Relaxed structures from a DFT study of the intrinsic stacking fault on (111) in a random zinc-blende ZnSe0.75S0.25 alloy

They can include metastable forms and reference structures, such as a clean host or a free molecule. Learned potentials proposed many of the starting structures, and made any amorphous part.

The alloy (18 S, 54 Se and 72 Zn atoms), relaxed in r2SCAN:
144
Lattice="11.8717 -6.8541 0 0 13.7083 0 0 -2.2847 19.4082" pbc="T T T"
Zn 9.887 -5.687 0.421
Zn 3.952 -2.287 0.39
Zn 7.925 -2.194 0.355
Zn 6.035 1.102 0.406
Zn 9.886 1.055 0.436
Zn 2.009 1.229 0.367
Zn 3.904 4.509 0.364
Zn 0.058 4.606 0.41
Zn 7.919 4.565 0.423
Zn 11.853 4.573 0.401
Zn 5.915 8.007 0.392
Zn 1.885 7.945 0.464
Se 3.953 -2.304 2.831
Se 7.951 -2.253 2.799
S 9.92 1.118 2.803
Se 1.987 1.182 2.817
Se 11.847 4.541 2.843
S 0.008 4.621 2.774
Se 3.918 4.562 2.813
S 1.923 7.971 2.817
Se 5.894 8.001 2.829
Se 9.899 -5.696 2.861
Se 5.984 1.139 2.858
Se 7.94 4.531 2.869
Zn 7.889 -4.547 3.637
Zn 1.962 -1.135 3.619
Zn 9.972 -1.1 3.565
Zn 11.861 2.204 3.582
Zn 0.006 2.411 3.58
Zn 1.911 5.748 3.576
Zn 5.926 5.691 3.618
Zn 3.841 9.088 3.615
Zn 5.953 -1.163 3.672
Zn 8.023 2.21 3.696
Zn 3.983 2.284 3.704
Zn 9.894 5.719 3.735
Se 9.887 -1.111 6.02
Se 0.016 2.29 6.023
S 3.999 2.279 6.05
Se 11.838 2.306 6.04
Se 1.983 5.706 6.027
Se 7.904 -4.584 6.082
Se 1.964 -1.127 6.062
Se 5.958 -1.126 6.115
S 7.931 2.269 6.055
Se 5.955 5.662 6.057
S 9.87 5.685 6.081
Se 3.94 9.148 6.071
Zn 11.787 -6.886 6.815
Zn 9.903 -3.407 6.85
Zn 3.951 0.073 6.837
Zn 5.967 3.332 6.805
Zn 2.067 3.383 6.806
Zn 9.809 3.449 6.837
Zn 11.869 0.009 6.872
Zn 7.94 0.082 6.925
Zn 3.978 6.847 6.871
Zn 7.964 6.803 6.86
Zn 1.957 10.289 6.929
Zn 5.929 -3.433 6.968
Se 1.997 3.426 9.25
Se 11.867 -6.872 9.262
S 5.927 -3.421 9.319
Se 9.854 -3.402 9.287
Se 3.986 -0.033 9.28
S 7.921 -0.01 9.285
Se 11.841 0.035 9.308
Se 5.97 3.395 9.265
Se 9.876 3.4 9.297
Se 3.979 6.906 9.314
Se 7.892 6.863 9.315
S 1.995 10.289 9.275
Zn 3.957 -2.365 10.047
Zn 9.891 -5.708 10.112
Zn 7.829 -2.235 10.057
Zn 1.995 1.131 10.083
Zn 6.011 1.089 10.083
Zn 0.002 4.575 10.081
Zn 3.982 4.575 10.082
Zn 1.966 8.082 10.065
Zn 0.061 11.371 10.051
Zn 9.799 1.095 10.172
Zn 7.917 4.58 10.189
Zn 5.953 8.094 10.186
Se 3.985 -2.323 12.513
Se 7.895 -2.27 12.524
Se 11.865 -2.269 12.527
Se 1.985 1.146 12.528
Se 5.992 1.147 12.533
S 9.847 1.144 12.537
Se 11.84 4.54 12.5
Se 3.987 4.59 12.525
S 7.914 4.592 12.541
Se 1.964 8 12.511
Se 9.856 -5.729 12.556
S 5.966 8.009 12.555
Zn 11.868 -6.871 13.341
Zn 3.984 -0.009 13.333
Zn 11.789 0.048 13.313
Zn 9.81 3.389 13.273
Zn 6.008 3.467 13.305
Zn 4.019 6.912 13.291
Zn 1.97 10.285 13.343
Zn 5.959 -3.493 13.41
Zn 9.883 -3.42 13.357
Zn 7.974 0.013 13.418
Zn 1.985 3.448 13.373
Zn 7.849 6.814 13.361
Se 9.855 3.412 15.733
Se 3.998 6.885 15.743
S 7.896 6.871 15.729
Se 11.862 -6.854 15.785
S 5.988 -3.423 15.769
Se 9.852 -3.412 15.81
Se 3.981 -0.012 15.783
S 7.91 -0.034 15.774
Se 11.829 -0.016 15.772
Se 1.955 3.426 15.823
Se 5.959 3.435 15.755
Se 2.008 10.278 15.78
Zn 9.814 -5.748 16.54
Zn 4.058 -2.338 16.548
Zn 6.019 1.115 16.541
Zn 7.911 4.668 16.543
Zn 6.014 8.05 16.514
Zn 7.857 -2.241 16.614
Zn 9.802 1.102 16.568
Zn 11.86 4.546 16.569
Zn 3.964 4.585 16.578
Zn 1.969 7.975 16.574
Zn 11.843 -2.289 16.705
Zn 1.985 1.127 16.67
Se 9.914 -5.676 18.992
Se 3.997 -2.269 18.993
S 7.941 -2.266 18.984
Se 5.943 1.119 18.989
Se 9.879 1.084 19.009
S 1.957 1.164 19.016
Se 3.908 4.557 19.021
Se 7.913 4.581 18.99
Se 1.961 7.955 19.019
Se 5.96 8.024 18.958
Se 0.012 11.444 19.008
S 11.844 -2.303 19.063

The alloy (18 S, 54 Se and 72 Zn atoms), relaxed in r2SCAN:
144
Lattice="11.8717 -6.8541 0 0 13.7083 0 1.9786 1.1424 19.4082" pbc="T T T"
Zn 7.922 -2.195 0.354
Zn 6.033 1.103 0.407
Zn 9.89 1.055 0.437
Zn 2.012 1.235 0.368
Zn 3.905 4.507 0.37
Zn 0.063 4.605 0.415
Zn 7.921 4.565 0.421
Zn 11.846 4.571 0.394
Zn 5.914 8.013 0.391
Zn 9.883 8.019 0.41
Zn 3.953 11.429 0.394
Zn 1.882 7.945 0.466
Se 7.95 -2.255 2.799
S 11.88 -2.237 2.777
S 9.92 1.115 2.802
Se 1.988 1.182 2.817
Se 11.844 4.538 2.838
Se 3.916 4.561 2.818
S 1.922 7.969 2.819
Se 5.892 8.002 2.829
Se 3.953 11.407 2.834
Se 5.982 1.139 2.859
Se 7.94 4.53 2.867
Se 9.897 8.009 2.853
Zn 11.876 -4.449 3.581
Zn 9.971 -1.101 3.564
Zn 11.86 2.203 3.582
Zn 1.908 5.746 3.577
Zn 5.927 5.691 3.616
Zn 3.839 9.09 3.614
Zn 7.89 9.158 3.637
Zn 1.958 12.573 3.616
Zn 5.955 -1.162 3.674
Zn 8.022 2.209 3.694
Zn 3.982 2.284 3.708
Zn 9.893 5.719 3.732
Se 11.889 -4.567 6.025
Se 9.887 -1.108 6.02
Se 11.838 2.304 6.04
Se 1.978 5.705 6.028
Se 5.961 -1.121 6.116
S 3.998 2.283 6.053
S 7.931 2.271 6.054
Se 5.956 5.664 6.055
S 9.872 5.685 6.079
Se 7.906 9.124 6.083
Se 3.941 9.153 6.07
Se 1.966 12.583 6.06
Zn 9.906 -3.405 6.845
Zn 3.952 0.077 6.834
Zn 5.968 3.335 6.804
Zn 2.064 3.385 6.814
Zn 9.811 3.449 6.833
Zn 11.789 6.819 6.819
Zn 11.867 0.01 6.88
Zn 7.943 0.086 6.928
Zn 3.974 6.848 6.858
Zn 7.967 6.801 6.862
Zn 1.953 10.29 6.928
Zn 5.933 10.279 6.966
Se 9.86 -3.398 9.282
Se 3.988 -0.029 9.275
S 7.927 -0.007 9.289
Se 11.838 0.034 9.318
Se 1.992 3.429 9.26
Se 5.972 3.395 9.264
Se 9.878 3.397 9.294
Se 11.868 6.828 9.267
Se 3.967 6.902 9.297
Se 7.896 6.853 9.316
S 1.985 10.287 9.273
S 5.929 10.291 9.317
Zn 3.947 11.344 10.028
Zn 11.87 -2.277 10.104
Zn 7.84 -2.233 10.058
Zn 1.995 1.129 10.083
Zn 6.014 1.089 10.082
Zn 11.924 4.51 10.071
Zn 3.986 4.577 10.077
Zn 9.895 8.007 10.101
Zn 1.965 8.082 10.066
Zn 9.802 1.104 10.186
Zn 7.924 4.565 10.197
Zn 5.942 8.085 10.153
Se 7.914 -2.263 12.526
Se 1.986 1.142 12.527
Se 5.999 1.147 12.532
Se 11.827 4.528 12.527
Se 4.002 4.598 12.521
S 7.928 4.564 12.55
Se 1.969 8 12.514
S 5.943 7.987 12.513
Se 9.86 7.994 12.543
Se 3.959 11.382 12.487
Se 11.862 -2.259 12.554
S 9.856 1.164 12.553
Zn 3.993 -0.02 13.315
Zn 11.796 0.072 13.332
Zn 2.006 3.453 13.35
Zn 6.007 3.465 13.322
Zn 7.842 6.809 13.279
Zn 11.859 6.835 13.335
Zn 4.008 6.91 13.323
Zn 5.947 10.2 13.305
Zn 9.886 -3.425 13.406
Zn 7.989 0.029 13.422
Zn 9.814 3.385 13.37
Zn 1.965 10.275 13.365
S 9.861 3.386 15.744
Se 7.915 6.85 15.737
S 9.887 -3.399 15.759
Se 3.997 -0.015 15.762
S 7.976 0.016 15.777
Se 11.822 0.03 15.793
Se 1.975 3.435 15.791
Se 5.96 3.421 15.774
Se 11.846 6.842 15.778
Se 3.936 6.86 15.789
Se 1.947 10.262 15.807
Se 5.975 10.287 15.75
Zn 11.803 -2.302 16.548
Zn 7.988 -2.227 16.503
Zn 6.036 1.094 16.539
Zn 7.989 4.541 16.549
Zn 11.763 4.514 16.548
Zn 9.875 8.09 16.528
Zn 1.99 1.122 16.574
Zn 9.835 1.196 16.627
Zn 5.934 7.996 16.598
Zn 3.961 11.4 16.587
Zn 3.969 4.569 16.66
Zn 1.954 7.981 16.702
Se 7.934 -2.253 18.953
Se 11.896 -2.244 18.997
Se 1.998 1.166 19.011
Se 5.975 1.163 18.987
S 9.921 1.164 18.991
Se 7.922 4.548 18.993
Se 11.852 4.505 18.997
S 3.939 4.596 19.009
Se 5.885 7.982 19.033
Se 9.883 8.007 18.982
Se 3.942 11.386 19.028
S 1.953 7.973 19.06

The alloy (18 S, 54 Se and 72 Zn atoms), relaxed in r2SCAN:
144
Lattice="11.8717 -6.8541 0 0 13.7083 0 -1.9786 1.1424 19.4079" pbc="T T T"
Zn 9.888 -5.687 0.422
Zn 7.923 -2.192 0.355
Zn 6.035 1.102 0.4
Zn 9.886 1.058 0.439
Zn 2.007 1.233 0.362
Zn 3.904 4.505 0.364
Zn 0.06 4.607 0.418
Zn 7.922 4.561 0.423
Zn 5.91 8.007 0.388
Zn -0.022 11.432 0.401
Zn 3.951 11.42 0.387
Zn 1.886 7.946 0.469
Se 7.952 -2.254 2.8
S 9.921 1.118 2.804
Se 1.987 1.181 2.813
S 0.009 4.62 2.78
Se 3.918 4.559 2.813
S 1.924 7.968 2.821
Se 5.893 7.999 2.827
Se -0.024 11.396 2.842
Se 3.954 11.402 2.829
Se 9.901 -5.696 2.861
Se 5.985 1.138 2.854
Se 7.943 4.529 2.869
Zn 7.888 -4.55 3.636
Zn 9.971 -1.099 3.565
Zn 0.009 2.409 3.584
Zn 1.913 5.745 3.578
Zn 5.927 5.689 3.615
Zn -0.009 9.059 3.583
Zn 3.842 9.087 3.617
Zn 1.964 12.573 3.616
Zn 5.953 -1.163 3.67
Zn 8.022 2.208 3.696
Zn 3.983 2.281 3.703
Zn 9.895 5.72 3.736
Se 9.883 -1.106 6.02
Se 0.017 2.292 6.027
S 3.997 2.279 6.05
Se 1.982 5.702 6.029
Se -0.033 9.164 6.04
Se 1.965 -1.127 6.059
Se 5.956 -1.123 6.113
S 7.93 2.271 6.054
Se 5.953 5.663 6.055
S 9.872 5.689 6.081
Se 3.938 9.146 6.073
Se 7.901 9.124 6.082
Zn 9.902 -3.404 6.844
Zn 3.95 0.074 6.837
Zn 5.965 3.333 6.801
Zn 2.068 3.382 6.818
Zn 9.808 3.453 6.831
Zn -0.08 13.678 6.815
Zn 7.935 0.085 6.928
Zn 3.975 6.843 6.872
Zn 7.962 6.801 6.862
Zn -0.002 6.865 6.866
Zn 1.958 10.291 6.934
Zn 5.926 10.278 6.964
S 5.92 -3.417 9.315
Se 9.857 -3.399 9.28
Se 3.987 -0.032 9.28
S 7.914 -0.007 9.289
Se 2.003 3.422 9.266
Se 5.968 3.392 9.261
Se 9.874 3.404 9.29
Se -0.026 6.889 9.3
Se 3.972 6.897 9.314
Se 7.89 6.853 9.316
S 1.998 10.29 9.282
Se 0.007 13.69 9.262
Zn 7.828 -2.238 10.049
Zn 9.896 -5.71 10.088
Zn 2.005 1.126 10.105
Zn 6.002 1.094 10.094
Zn 0.005 4.578 10.079
Zn 3.992 4.571 10.1
Zn 1.966 8.082 10.069
Zn 0.057 11.37 10.052
Zn 3.956 11.352 10.059
Zn 9.804 1.099 10.152
Zn 7.909 4.563 10.198
Zn 5.946 8.096 10.164
Se 7.894 -2.273 12.513
S 9.858 1.15 12.513
Se 5.974 1.16 12.548
Se -0.001 4.596 12.525
Se 4.012 4.587 12.546
Se 1.962 8.003 12.515
S 5.953 8.014 12.527
Se 9.862 7.974 12.527
Se -0.043 11.386 12.5
Se 3.98 11.408 12.529
Se 2.002 1.136 12.554
S 7.898 4.559 12.552
Zn 9.888 -3.429 13.327
Zn 9.807 3.376 13.289
Zn 7.841 6.804 13.281
Zn -0.089 6.913 13.325
Zn 4.018 6.918 13.293
Zn 1.967 10.29 13.342
Zn -0.008 13.685 13.331
Zn 4 -0.003 13.422
Zn 7.98 0.03 13.357
Zn 1.993 3.455 13.358
Zn 6.006 3.452 13.406
Zn 5.949 10.211 13.391
S 5.936 -3.412 15.747
Se 7.875 6.835 15.739
Se 3.978 6.873 15.746
Se 9.884 -3.425 15.775
Se 0.029 -0.014 15.773
S 4.015 0.014 15.78
Se 7.888 0.015 15.808
Se 1.998 3.425 15.8
S 5.93 3.397 15.767
Se 9.85 3.392 15.756
Se -0.04 6.862 15.79
Se 2.013 10.309 15.777
Zn 4.044 -2.228 16.506
Zn 2.075 1.09 16.547
Zn 4.043 4.553 16.537
Zn 7.849 -2.317 16.552
Zn 5.889 1.191 16.61
Zn 7.828 4.521 16.558
Zn 1.973 8.001 16.576
Zn 9.884 7.973 16.559
Zn 5.934 8.091 16.552
Zn -0.024 11.396 16.579
Zn 9.868 1.136 16.722
Zn -0.003 4.569 16.662
Se 9.905 -5.688 19.001
Se 3.982 -2.257 18.955
Se 7.938 -2.246 19
Se 2.016 1.159 18.992
S 5.967 1.163 18.982
Se 3.967 4.549 18.987
Se 7.903 4.51 19.001
S -0.025 4.597 19.01
Se 1.925 7.979 19.019
Se 5.934 8.007 18.996
Se -0.024 11.383 19.022
S 9.867 1.125 19.073

The alloy (18 S, 54 Se and 72 Zn atoms), relaxed in r2SCAN:
144
Lattice="11.8717 -6.8541 0 0 13.7083 0 1.9786 1.1424 19.4083" pbc="T T T"
Zn 7.906 -2.211 0.351
Zn 6.026 1.086 0.418
Zn 9.896 1.058 0.439
Zn 2.018 1.24 0.361
Zn 3.906 4.506 0.371
Zn 7.914 4.548 0.414
Zn 0.071 4.619 0.421
Zn 11.863 4.587 0.404
Zn 1.897 7.961 0.448
Zn 5.906 7.996 0.41
Zn 9.871 8.016 0.403
Zn 3.953 11.43 0.401
Se 7.945 -2.26 2.8
S 11.883 -2.23 2.781
S 9.923 1.116 2.804
Se 1.99 1.184 2.811
Se 11.853 4.544 2.844
Se 3.918 4.564 2.818
S 1.927 7.975 2.805
Se 5.893 7.998 2.841
Se 9.894 8.009 2.847
Se 3.954 11.41 2.838
Se 5.98 1.134 2.866
Se 7.939 4.524 2.862
Zn 11.875 -4.447 3.573
Zn 9.968 -1.103 3.563
Zn 11.865 2.205 3.577
Zn 5.93 5.685 3.622
Zn 1.912 5.755 3.575
Zn 3.839 9.091 3.613
Zn 7.892 9.156 3.643
Zn 1.963 12.58 3.624
Zn 5.956 -1.165 3.683
Zn 8.023 2.206 3.696
Zn 3.981 2.286 3.708
Zn 9.892 5.718 3.726
Se 11.885 -4.566 6.018
Se 9.883 -1.11 6.021
Se 11.839 2.306 6.035
Se 1.98 5.708 6.026
Se 5.958 -1.125 6.124
S 3.996 2.281 6.053
S 7.929 2.268 6.055
Se 5.954 5.659 6.06
S 9.869 5.686 6.073
Se 3.938 9.149 6.069
Se 7.905 9.121 6.088
Se 1.964 12.585 6.067
Zn 3.951 0.077 6.842
Zn 5.966 3.33 6.808
Zn 2.061 3.385 6.805
Zn 9.809 3.451 6.825
Zn 11.785 6.823 6.817
Zn 9.904 -3.406 6.851
Zn 11.867 0.012 6.871
Zn 7.94 0.084 6.934
Zn 3.976 6.847 6.866
Zn 7.964 6.797 6.865
Zn 1.956 10.29 6.929
Zn 5.929 10.273 6.965
Se 9.857 -3.395 9.289
Se 3.988 -0.027 9.285
S 7.922 -0.006 9.295
Se 11.843 0.04 9.308
Se 1.994 3.429 9.251
Se 5.971 3.39 9.268
Se 9.879 3.404 9.284
Se 7.892 6.848 9.32
Se 11.864 6.835 9.265
Se 3.978 6.904 9.307
S 1.998 10.288 9.276
S 5.925 10.285 9.315
Zn 11.932 4.513 10.046
Zn 3.958 11.349 10.038
Zn 11.877 -2.27 10.084
Zn 7.823 -2.238 10.051
Zn 1.992 1.132 10.078
Zn 6.01 1.089 10.095
Zn 3.983 4.576 10.07
Zn 9.885 8.006 10.098
Zn 1.971 8.078 10.062
Zn 9.805 1.111 10.163
Zn 7.922 4.559 10.193
Zn 5.953 8.089 10.169
Se 7.895 -2.281 12.512
Se 11.86 -2.252 12.525
Se 1.978 1.144 12.517
Se 5.992 1.151 12.546
S 9.858 1.169 12.522
S 7.909 4.543 12.541
Se 11.845 4.529 12.491
Se 4.002 4.595 12.507
Se 1.979 8.014 12.506
S 5.955 7.993 12.529
Se 9.844 7.988 12.536
Se 3.977 11.393 12.497
Zn 11.846 -4.562 13.33
Zn 9.867 -1.046 13.304
Zn 11.805 2.225 13.321
Zn 3.98 2.3 13.33
Zn 2.003 5.725 13.337
Zn 9.827 5.661 13.283
Zn 6.019 5.751 13.281
Zn 4.021 9.085 13.324
Zn 1.97 12.534 13.311
Zn 5.929 -1.139 13.403
Zn 7.986 2.325 13.382
Zn 7.839 9.122 13.375
S 7.939 2.258 15.748
Se 5.968 5.71 15.744
Se 9.868 5.702 15.735
S 7.879 9.156 15.735
Se 11.836 -4.56 15.768
S 5.948 -1.14 15.752
Se 9.842 -1.111 15.758
Se 4.003 2.286 15.778
Se 11.85 2.253 15.783
Se 1.999 5.731 15.794
Se 3.978 9.14 15.775
Se 1.999 12.563 15.754
Zn 7.841 -2.324 16.495
Zn 6.029 1.095 16.505
Zn 7.918 4.466 16.544
Zn 9.79 8.028 16.526
Zn 11.852 -2.255 16.574
Zn 1.979 1.155 16.569
Zn 11.869 4.566 16.568
Zn 6.001 8.02 16.564
Zn 4.035 11.463 16.551
Zn 9.827 1.179 16.654
Zn 3.98 4.582 16.652
Zn 1.986 8.013 16.695
Se 7.913 -2.28 18.953
Se 11.902 -2.235 19.019
Se 1.994 1.179 19.01
Se 5.975 1.158 18.966
S 9.923 1.154 19.013
Se 7.909 4.523 18.994
Se 11.875 4.516 19.015
S 3.939 4.603 19.007
Se 5.89 7.976 19.011
Se 9.868 7.989 18.983
Se 3.949 11.403 19.004
S 1.963 7.988 19.057

The alloy (18 S, 54 Se and 72 Zn atoms), relaxed in r2SCAN:
144
Lattice="11.8717 -6.8541 0 0 13.7083 0 -1.9786 1.1424 19.4076" pbc="T T T"
Zn 9.883 -5.688 0.427
Zn 3.948 -2.279 0.4
Zn 7.935 -2.211 0.366
Zn 6.052 1.089 0.38
Zn 1.986 1.247 0.369
Zn 3.898 4.514 0.373
Zn 7.93 4.545 0.426
Zn 0.05 4.615 0.409
Zn 5.917 7.998 0.388
Zn -0.024 11.442 0.393
Zn 9.897 1.049 0.457
Zn 1.88 7.956 0.454
Se 7.954 -2.259 2.809
Se 5.989 1.133 2.842
S 9.923 1.116 2.815
Se 1.978 1.186 2.818
S 0.004 4.624 2.774
Se 3.914 4.563 2.819
S 1.921 7.973 2.808
Se 5.894 7.994 2.827
Se -0.024 11.402 2.835
Se 3.951 11.406 2.839
Se 9.897 -5.694 2.863
Se 7.944 4.524 2.871
Zn 7.885 -4.554 3.644
Zn 1.96 -1.131 3.622
Zn 9.971 -1.101 3.574
Zn 0.002 2.416 3.585
Zn 5.929 5.686 3.618
Zn 1.907 5.751 3.574
Zn -0.007 9.065 3.579
Zn 3.84 9.085 3.61
Zn 5.955 -1.162 3.673
Zn 8.019 2.204 3.699
Zn 3.986 2.279 3.694
Zn 9.894 5.72 3.733
Se 9.887 -1.11 6.029
Se 0.014 2.292 6.027
S 4 2.279 6.043
Se 1.98 5.707 6.025
Se -0.029 9.163 6.036
Se 1.965 -1.124 6.065
Se 5.959 -1.123 6.117
S 7.93 2.266 6.057
Se 5.956 5.659 6.058
S 9.872 5.686 6.078
Se 3.94 9.147 6.066
Se 7.904 9.12 6.089
Zn 3.952 0.077 6.838
Zn 5.966 3.329 6.805
Zn 2.068 3.384 6.804
Zn 9.811 3.449 6.826
Zn -0.084 13.678 6.819
Zn 9.9 -3.407 6.855
Zn 7.939 0.082 6.933
Zn 3.977 6.845 6.866
Zn 7.965 6.796 6.867
Zn -0.001 6.868 6.874
Zn 1.96 10.29 6.93
Zn 5.928 10.276 6.963
Se 1.993 3.43 9.249
S 5.923 -3.42 9.313
Se 9.849 -3.398 9.291
Se 3.985 -0.023 9.282
S 7.92 -0.009 9.294
Se 5.969 3.389 9.266
Se 9.88 3.4 9.283
Se 7.894 6.845 9.322
Se -0.03 6.896 9.311
Se 3.976 6.902 9.308
S 2 10.289 9.277
Se -0.009 13.692 9.266
Zn 0.06 11.368 10.042
Zn 3.959 11.355 10.039
Zn 9.884 -5.704 10.106
Zn 7.82 -2.236 10.059
Zn 1.989 1.135 10.081
Zn 6.01 1.088 10.092
Zn 0 4.582 10.074
Zn 3.982 4.574 10.073
Zn 1.971 8.079 10.065
Zn 9.8 1.107 10.165
Zn 7.924 4.553 10.193
Zn 5.955 8.091 10.159
Se 7.895 -2.275 12.522
Se 1.975 1.148 12.521
Se 5.999 1.147 12.542
S 9.848 1.165 12.525
S 7.916 4.534 12.541
Se -0.022 4.597 12.515
Se 4.003 4.588 12.51
Se 1.978 8.015 12.509
S 5.963 7.995 12.516
Se 9.85 7.99 12.545
Se -0.028 11.389 12.485
Se 3.985 11.404 12.498
Zn 9.872 -1.047 13.319
Zn -0.023 2.3 13.347
Zn 3.99 2.285 13.327
Zn 1.99 5.713 13.32
Zn 9.826 5.663 13.288
Zn 6.028 5.751 13.26
Zn -0.08 9.084 13.304
Zn 4.032 9.09 13.304
Zn 1.969 12.535 13.306
Zn 5.936 -1.13 13.427
Zn 7.979 2.319 13.403
Zn 7.842 9.127 13.374
S 7.886 -4.541 15.734
Se 1.994 -1.148 15.749
Se 5.983 5.715 15.717
Se 9.86 5.707 15.741
S 5.962 -1.124 15.78
Se 9.853 -1.112 15.777
S 7.924 2.249 15.778
Se -0.028 2.309 15.79
Se 4.019 2.253 15.775
Se 1.973 5.704 15.772
Se -0.058 9.118 15.761
Se 3.996 9.147 15.75
Zn 7.852 -2.321 16.515
Zn 4.039 -2.237 16.531
Zn 9.793 8.037 16.527
Zn 6.03 1.098 16.607
Zn 1.984 1.15 16.573
Zn 7.913 4.462 16.553
Zn 3.99 4.572 16.557
Zn 1.974 8.015 16.569
Zn 6.015 8.017 16.551
Zn -0.008 11.423 16.568
Zn 9.815 1.172 16.683
Zn -0.032 4.602 16.659
Se 9.892 -5.677 18.98
Se 3.977 -2.259 18.979
Se 7.941 -2.256 18.977
S 5.997 1.138 18.984
S 9.862 1.13 19.047
Se 2 1.173 19.014
Se 3.959 4.548 19.003
Se 7.914 4.493 19.003
S -0.032 4.61 19.011
Se 1.923 7.986 19.016
Se 5.942 7.986 18.999
Se -0.02 11.398 19.016

The alloy (18 S, 54 Se and 72 Zn atoms), relaxed in r2SCAN:
144
Lattice="11.8717 -6.8541 0 0 13.7083 0 0 -2.2847 19.4082" pbc="T T T"
Zn 9.875 -5.693 0.398
Zn 3.951 -2.274 0.392
Zn 7.922 -2.206 0.379
Zn 6.044 1.095 0.397
Zn 9.885 1.055 0.427
Zn 2.007 1.245 0.375
Zn 3.915 4.505 0.358
Zn 7.917 4.539 0.446
Zn 0.056 4.616 0.414
Zn 11.851 4.59 0.404
Zn 5.915 7.986 0.393
Zn 1.888 7.959 0.455
Se 9.894 -5.698 2.844
Se 3.952 -2.299 2.834
Se 7.951 -2.256 2.818
S 9.92 1.116 2.797
Se 1.985 1.184 2.822
Se 11.847 4.544 2.843
S 0.007 4.623 2.777
Se 3.921 4.56 2.808
S 1.925 7.972 2.809
Se 5.895 7.993 2.831
Se 5.986 1.136 2.852
Se 7.938 4.521 2.884
Zn 7.889 -4.555 3.641
Zn 1.961 -1.132 3.625
Zn 9.973 -1.097 3.569
Zn 11.862 2.204 3.574
Zn -0.001 2.41 3.577
Zn 1.914 5.749 3.569
Zn 5.925 5.686 3.626
Zn 3.842 9.089 3.609
Zn 5.951 -1.16 3.678
Zn 8.023 2.199 3.702
Zn 3.985 2.283 3.701
Zn 9.893 5.722 3.731
Se 9.886 -1.106 6.026
Se 0.012 2.292 6.02
S 3.999 2.282 6.048
Se 11.841 2.307 6.033
Se 1.984 5.708 6.021
Se 7.903 -4.586 6.086
Se 1.962 -1.123 6.067
Se 5.956 -1.121 6.121
S 7.931 2.267 6.059
Se 5.956 5.661 6.063
S 9.87 5.688 6.077
Se 3.939 9.149 6.066
Zn 11.784 -6.882 6.818
Zn 9.901 -3.404 6.85
Zn 3.949 0.079 6.84
Zn 5.966 3.33 6.808
Zn 2.064 3.386 6.802
Zn 9.812 3.45 6.827
Zn 7.938 0.083 6.935
Zn 3.977 6.848 6.868
Zn 7.966 6.8 6.868
Zn 0 6.867 6.872
Zn 1.958 10.29 6.929
Zn 5.927 -3.431 6.963
Se 1.994 3.428 9.247
Se 11.859 -6.87 9.265
S 5.921 -3.421 9.314
Se 9.851 -3.398 9.288
Se 3.981 -0.025 9.283
S 7.918 -0.009 9.296
Se 11.845 0.037 9.308
Se 5.971 3.386 9.269
Se 9.883 3.397 9.285
Se 3.982 6.901 9.309
Se 7.898 6.85 9.323
S 1.999 10.286 9.276
Zn 3.956 -2.354 10.041
Zn 0.062 11.37 10.043
Zn 9.886 -5.699 10.114
Zn 7.82 -2.239 10.052
Zn 1.985 1.134 10.078
Zn 6.005 1.085 10.096
Zn 0.001 4.578 10.075
Zn 3.983 4.572 10.074
Zn 1.974 8.075 10.061
Zn 9.804 1.102 10.164
Zn 7.925 4.557 10.184
Zn 5.958 8.092 10.166
Se 3.979 -2.303 12.501
Se 7.896 -2.282 12.513
Se 11.85 -2.263 12.516
Se 1.968 1.148 12.518
Se 5.985 1.143 12.546
S 9.853 1.156 12.523
S 7.915 4.545 12.53
Se 11.849 4.543 12.486
Se 4.001 4.589 12.511
Se 1.983 8.011 12.503
S 5.969 8 12.525
Se 9.851 -5.71 12.556
Zn 1.972 -1.163 13.323
Zn 9.868 -1.064 13.318
Zn 11.8 2.235 13.287
Zn 3.972 2.287 13.333
Zn 1.985 5.712 13.32
Zn 9.826 5.668 13.284
Zn 6.024 5.754 13.262
Zn 4.031 9.092 13.304
Zn 7.845 -4.575 13.397
Zn 11.854 -4.555 13.368
Zn 5.942 -1.145 13.422
Zn 7.976 2.326 13.362
S 7.917 2.265 15.725
Se 11.835 2.276 15.739
Se 5.971 5.715 15.72
Se 9.86 5.713 15.737
Se 3.996 9.151 15.748
S 7.894 -4.53 15.762
Se 11.856 -4.55 15.815
S 5.979 -1.153 15.775
Se 2.006 -1.126 15.771
Se 9.851 -1.149 15.779
Se 3.988 2.255 15.781
Se 1.959 5.703 15.773
Zn 9.802 -5.672 16.541
Zn 4.046 -2.237 16.543
Zn 6.027 1.09 16.507
Zn 7.911 4.468 16.54
Zn 6.014 8.02 16.544
Zn 7.857 -2.319 16.606
Zn 9.813 1.166 16.562
Zn 3.972 4.576 16.565
Zn 11.869 4.58 16.555
Zn 1.982 8.008 16.568
Zn 11.845 -2.26 16.698
Zn 1.974 1.155 16.667
Se 9.911 -5.668 18.996
Se 3.992 -2.251 18.993
S 7.947 -2.29 18.983
Se 5.95 1.108 18.968
Se 9.884 1.091 19.008
S 1.954 1.178 19.018
Se 7.905 4.538 18.991
Se 3.904 4.553 19.013
Se 1.96 7.976 19.016
Se 5.956 8.011 18.987
Se 0.017 11.46 19
S 11.848 -2.294 19.059
